Relaxed structures: P-62m Pd2Si(10-10) on F-43m BeSe(110)

5 cells of Pd2Si(10-10) on 6 of BeSe(110), with [1-210] along [1-1-2]; the film is strained by +2.3% and −2.3% in the plane and +0.3% along its normal. The learned potential PET-MAD placed the film on the substrate, for up to three pairs of terminations. DFT then relaxed up to 6 Å on each side of the interface, with the rest of the substrate held and the rest of the film rigid, and the same atoms of each slab alone.

The interface (60 Be, 90 Pd, 60 Se and 45 Si atoms), relaxed in r2SCAN+rVV10:
255
Lattice="3.6455 5.1555 0 -14.582 10.311 0 0 0 48" pbc="T T F"
Se 0.002 1.208 7.06
Se -7.289 6.363 7.06
Se -3.643 6.363 7.06
Se 0.002 6.363 7.06
Se -10.934 11.519 7.06
Se -7.289 11.519 7.06
Be -1.821 2.209 7.608
Be -9.112 7.365 7.608
Be -5.466 7.365 7.608
Be -1.821 7.365 7.608
Be -12.757 12.52 7.608
Be -9.112 12.52 7.608
Be 0.003 0.011 8.938
Be -7.288 5.167 8.938
Be -3.643 5.167 8.938
Be 0.003 5.167 8.938
Be -10.934 10.322 8.938
Be -7.288 10.322 8.938
Se -5.467 3.871 9.001
Se -1.821 3.871 9.001
Se 1.824 3.871 9.001
Se -12.758 9.027 9.001
Se -9.112 9.027 9.001
Se -5.467 9.027 9.001
Se 0.001 1.28 10.808
Be -1.821 2.573 10.829
Se -7.29 6.436 10.808
Se -3.645 6.436 10.808
Se 0.001 6.436 10.808
Be -9.112 7.729 10.829
Be -5.467 7.729 10.829
Be -1.821 7.729 10.829
Se -10.936 11.591 10.808
Se -7.29 11.591 10.808
Be -12.758 12.884 10.829
Be -9.112 12.884 10.829
Be 0 0 12.629
Se -5.468 3.867 12.629
Se -1.823 3.867 12.629
Se 1.823 3.867 12.629
Be -7.291 5.155 12.629
Be -3.646 5.155 12.629
Be 0 5.155 12.629
Se -12.759 9.022 12.629
Se -9.114 9.022 12.629
Se -5.468 9.022 12.629
Be -10.937 10.311 12.629
Be -7.291 10.311 12.629
Se 0 1.289 14.452
Be -1.823 2.578 14.452
Be 1.823 2.578 14.452
Se -7.291 6.444 14.452
Se -3.646 6.444 14.452
Se 0 6.444 14.452
Be -9.114 7.733 14.452
Be -5.468 7.733 14.452
Be -1.823 7.733 14.452
Se -10.937 11.6 14.452
Se -7.291 11.6 14.452
Be -9.114 12.889 14.452
Be 0 0 16.274
Se -5.468 3.867 16.274
Se -1.823 3.867 16.274
Se 1.823 3.867 16.274
Be -7.291 5.155 16.274
Be -3.646 5.155 16.274
Be 0 5.155 16.274
Se -12.759 9.022 16.274
Se -9.114 9.022 16.274
Se -5.468 9.022 16.274
Be -10.937 10.311 16.274
Be -7.291 10.311 16.274
Se 0 1.289 18.097
Be -1.823 2.578 18.097
Be 1.823 2.578 18.097
Se -7.291 6.444 18.097
Se -3.646 6.444 18.097
Se 0 6.444 18.097
Be -9.114 7.733 18.097
Be -5.468 7.733 18.097
Be -1.823 7.733 18.097
Se -10.937 11.6 18.097
Se -7.291 11.6 18.097
Be -9.114 12.889 18.097
Se -5.466 3.887 19.847
Se -1.818 3.868 19.903
Se 1.835 3.855 19.935
Be -3.636 5.136 19.857
Be 0.017 5.144 19.927
Se -12.748 9.019 19.93
Se -9.118 9.037 19.915
Se -5.483 9.042 19.893
Be -14.579 10.312 19.941
Be -3.655 10.309 19.897
Be -10.937 10.33 19.966
Be -7.299 10.33 19.954
Se -3.642 6.506 21.613
Be -5.484 7.707 21.64
Be -1.787 7.702 21.58
Be -1.847 2.555 21.693
Se -7.292 6.437 21.709
Be -9.089 7.72 21.701
Be -9.085 12.843 21.736
Se -0.021 1.321 21.764
Be 1.816 2.569 21.774
Se -0.012 6.438 21.754
Se -10.911 11.613 21.848
Se -7.252 11.582 21.84
Be -3.685 5.051 23.154
Se -5.455 3.857 23.32
Se -12.757 9.136 23.414
Be -3.655 10.192 23.415
Se -1.909 3.933 23.492
Se -5.41 8.836 23.549
Se -9.017 8.972 23.514
Se 1.723 3.912 23.554
Be 3.526 5.217 23.603
Be -0.091 5.221 23.662
Be -10.837 10.329 23.729
Be -7.154 10.252 23.702
Pd -4.718 10.305 25.52
Pd 1.066 5.987 25.601
Si -8.905 7.445 25.617
Pd -1.691 8.001 25.624
Pd -7.601 12.115 25.588
Pd -10.499 14.1 25.604
Si -0.1 1.117 25.722
Si -2.974 3.152 25.801
Si -5.979 5.32 25.812
Pd -4.519 7.33 25.905
Si -11.755 9.362 25.864
Pd 1.358 3.118 25.98
Pd -1.582 5.208 25.976
Pd -7.406 9.412 26.023
Pd -10.383 11.312 25.968
Pd -4.058 4.871 27.14
Pd -1.106 2.721 27.196
Pd -7.035 6.947 27.171
Pd -9.877 8.89 27.236
Pd -12.853 10.98 27.218
Si 0.227 4.7 27.523
Si -2.685 6.812 27.478
Si -5.578 8.828 27.535
Si -8.534 10.899 27.539
Si -11.428 12.917 27.552
Pd 2.722 5.118 27.836
Pd -3.114 9.316 27.833
Pd -6 11.312 27.904
Pd -8.934 13.375 27.886
Pd -0.125 7.301 27.958
Pd 0.903 2.55 29.107
Pd -2.035 4.589 29.105
Pd -4.99 6.638 29.107
Pd -7.844 8.758 29.131
Pd -10.773 10.791 29.099
Si -1.629 2.037 29.449
Si -4.58 4.14 29.414
Si -7.49 6.194 29.431
Si -10.375 8.22 29.466
Si -13.315 10.297 29.459
Pd 0.65 5.296 29.797
Pd -2.286 7.365 29.777
Pd -5.162 9.415 29.816
Pd -8.095 11.49 29.812
Pd -11.014 13.549 29.817
Pd -0.571 0.47 31.29
Pd -3.487 2.533 31.29
Pd -0.784 3.268 31.289
Si 1.634 3.598 31.289
Pd -6.404 4.595 31.29
Pd -3.7 5.33 31.289
Si -1.283 5.66 31.289
Pd -9.32 6.657 31.29
Pd -6.617 7.392 31.289
Si -4.199 7.723 31.289
Pd -12.236 8.719 31.29
Pd -9.533 9.454 31.289
Si -7.115 9.785 31.289
Pd -12.449 11.517 31.289
Si -10.032 11.847 31.289
Pd 0.653 5.307 32.769
Pd -2.263 7.369 32.769
Pd -5.179 9.431 32.769
Pd -8.096 11.493 32.769
Pd -11.012 13.556 32.769
Si -1.644 2.064 33.169
Si -4.56 4.126 33.169
Si -7.477 6.189 33.169
Si -10.393 8.251 33.169
Si -13.309 10.313 33.169
Pd 0.903 2.569 33.496
Pd -2.013 4.631 33.496
Pd -4.93 6.693 33.496
Pd -7.846 8.755 33.496
Pd -10.763 10.818 33.496
Pd 2.725 5.146 34.696
Pd -0.192 7.208 34.696
Pd -3.108 9.271 34.696
Pd -6.024 11.333 34.696
Pd -8.941 13.395 34.696
Si 0.178 4.642 35.024
Si -2.738 6.704 35.024
Si -5.654 8.766 35.024
Si -8.571 10.829 35.024
Si -11.487 12.891 35.024
Pd -1.169 2.729 35.424
Pd -4.085 4.792 35.424
Pd -7.001 6.854 35.424
Pd -9.918 8.916 35.424
Pd -12.834 10.978 35.424
Pd 1.268 3.082 36.826
Pd -1.648 5.145 36.826
Pd -4.564 7.207 36.826
Pd -7.481 9.269 36.826
Pd -10.397 11.331 36.826
Si -0.189 1.022 36.872
Si -3.106 3.085 36.872
Si -6.022 5.147 36.872
Pd 1.04 5.853 36.923
Si -8.938 7.209 36.872
Pd -1.877 7.915 36.923
Si -11.855 9.271 36.872
Pd -4.793 9.977 36.923
Pd -7.71 12.04 36.923
Pd -10.626 14.102 36.923
Pd -1.139 2.771 38.294
Pd -4.056 4.834 38.294
Pd -6.972 6.896 38.294
Pd -9.889 8.958 38.294
Pd -12.805 11.02 38.294
Si 0.189 4.663 38.815
Si -2.727 6.725 38.815
Si -5.643 8.787 38.815
Si -8.56 10.849 38.815
Si -11.476 12.912 38.815
Pd 2.771 5.208 39.12
Pd -0.146 7.27 39.12
Pd -3.062 9.333 39.12
Pd -5.978 11.395 39.12
Pd -8.895 13.457 39.12
Pd 0.801 2.418 40.277
Pd -2.115 4.48 40.277
Pd -5.032 6.543 40.277
Pd -7.948 8.605 40.277
Pd -10.864 10.667 40.277
Si -1.655 2.042 40.538
Si -4.572 4.104 40.538
Si -7.488 6.166 40.538
Si -10.405 8.228 40.538
Si -13.321 10.29 40.538
Pd 0.63 5.271 40.971
Pd -2.287 7.333 40.971
Pd -5.203 9.395 40.971
Pd -8.12 11.457 40.971
Pd -11.036 13.519 40.971

The strained slab of P-62m Pd2Si(10-10) alone (90 Pd and 45 Si atoms), relaxed in r2SCAN+rVV10:
135
Lattice="3.6455 5.1555 0 -14.582 10.311 0 0 0 28.8" pbc="T T F"
Pd 1.173 6.032 6.716
Pd -1.744 8.095 6.716
Pd -4.661 10.157 6.716
Pd -7.577 12.219 6.716
Pd -10.493 14.281 6.716
Si -0.085 1.161 6.847
Si -3.001 3.224 6.848
Si -5.918 5.286 6.848
Si -8.834 7.348 6.848
Si -11.751 9.41 6.848
Pd 1.352 3.193 7.141
Pd -1.564 5.255 7.143
Pd -4.482 7.318 7.142
Pd -7.398 9.379 7.142
Pd -10.314 11.442 7.142
Pd -1.119 2.792 8.254
Pd -4.035 4.855 8.253
Pd -6.952 6.917 8.254
Pd -9.868 8.978 8.254
Pd -12.785 11.041 8.254
Si 0.273 4.76 8.598
Si -2.644 6.823 8.598
Si -5.561 8.885 8.598
Si -8.477 10.946 8.598
Si -11.393 13.009 8.598
Pd 2.801 5.243 8.993
Pd -0.115 7.306 8.993
Pd -3.031 9.368 8.993
Pd -5.948 11.429 8.993
Pd -8.864 13.492 8.993
Pd 0.897 2.549 10.199
Pd -2.02 4.61 10.199
Pd -4.936 6.673 10.199
Pd -7.852 8.736 10.199
Pd -10.769 10.797 10.199
Si -1.619 2.085 10.516
Si -4.535 4.147 10.516
Si -7.452 6.209 10.516
Si -10.368 8.271 10.516
Si -13.285 10.333 10.516
Pd 0.669 5.32 10.876
Pd -2.247 7.382 10.876
Pd -5.164 9.444 10.877
Pd -8.08 11.507 10.877
Pd -10.996 13.569 10.876
Pd -0.55 0.495 12.369
Pd -3.467 2.558 12.369
Pd -0.764 3.293 12.368
Si 1.654 3.623 12.368
Pd -6.383 4.62 12.369
Pd -3.68 5.355 12.368
Si -1.262 5.686 12.368
Pd -9.3 6.682 12.369
Pd -6.596 7.417 12.368
Si -4.179 7.748 12.368
Pd -12.216 8.744 12.369
Pd -9.513 9.479 12.368
Si -7.095 9.81 12.368
Pd -12.429 11.542 12.368
Si -10.012 11.872 12.368
Pd 0.674 5.332 13.848
Pd -2.243 7.394 13.848
Pd -5.159 9.456 13.848
Pd -8.075 11.519 13.848
Pd -10.992 13.581 13.848
Si -1.624 2.089 14.248
Si -4.54 4.152 14.248
Si -7.456 6.214 14.248
Si -10.373 8.276 14.248
Si -13.289 10.338 14.248
Pd 0.923 2.594 14.575
Pd -1.993 4.656 14.575
Pd -4.91 6.718 14.575
Pd -7.826 8.78 14.575
Pd -10.742 10.843 14.575
Pd 2.745 5.171 15.775
Pd -0.171 7.234 15.775
Pd -3.088 9.296 15.775
Pd -6.004 11.358 15.775
Pd -8.92 13.42 15.775
Si 0.199 4.667 16.103
Si -2.718 6.729 16.103
Si -5.634 8.791 16.103
Si -8.55 10.854 16.103
Si -11.467 12.916 16.103
Pd -1.148 2.755 16.503
Pd -4.065 4.817 16.503
Pd -6.981 6.879 16.503
Pd -9.897 8.941 16.503
Pd -12.814 11.003 16.503
Pd 1.289 3.107 17.905
Pd -1.628 5.17 17.905
Pd -4.544 7.232 17.905
Pd -7.46 9.294 17.905
Pd -10.377 11.356 17.905
Si -0.169 1.048 17.951
Si -3.085 3.11 17.951
Si -6.002 5.172 17.951
Pd 1.06 5.878 18.002
Si -8.918 7.234 17.951
Pd -1.856 7.94 18.002
Si -11.835 9.296 17.951
Pd -4.773 10.003 18.002
Pd -7.689 12.065 18.002
Pd -10.606 14.127 18.002
Pd -1.119 2.796 19.374
Pd -4.036 4.859 19.374
Pd -6.952 6.921 19.374
Pd -9.868 8.983 19.374
Pd -12.785 11.045 19.374
Si 0.21 4.688 19.894
Si -2.707 6.75 19.894
Si -5.623 8.812 19.894
Si -8.54 10.874 19.894
Si -11.456 12.937 19.894
Pd 2.791 5.233 20.199
Pd -0.125 7.295 20.199
Pd -3.042 9.358 20.199
Pd -5.958 11.42 20.199
Pd -8.874 13.482 20.199
Pd 0.822 2.443 21.356
Pd -2.095 4.505 21.356
Pd -5.011 6.568 21.356
Pd -7.928 8.63 21.356
Pd -10.844 10.692 21.356
Si -1.635 2.067 21.617
Si -4.551 4.129 21.617
Si -7.468 6.191 21.617
Si -10.384 8.253 21.617
Si -13.301 10.315 21.617
Pd 0.65 5.296 22.05
Pd -2.266 7.358 22.05
Pd -5.183 9.42 22.05
Pd -8.099 11.482 22.05
Pd -11.016 13.544 22.05
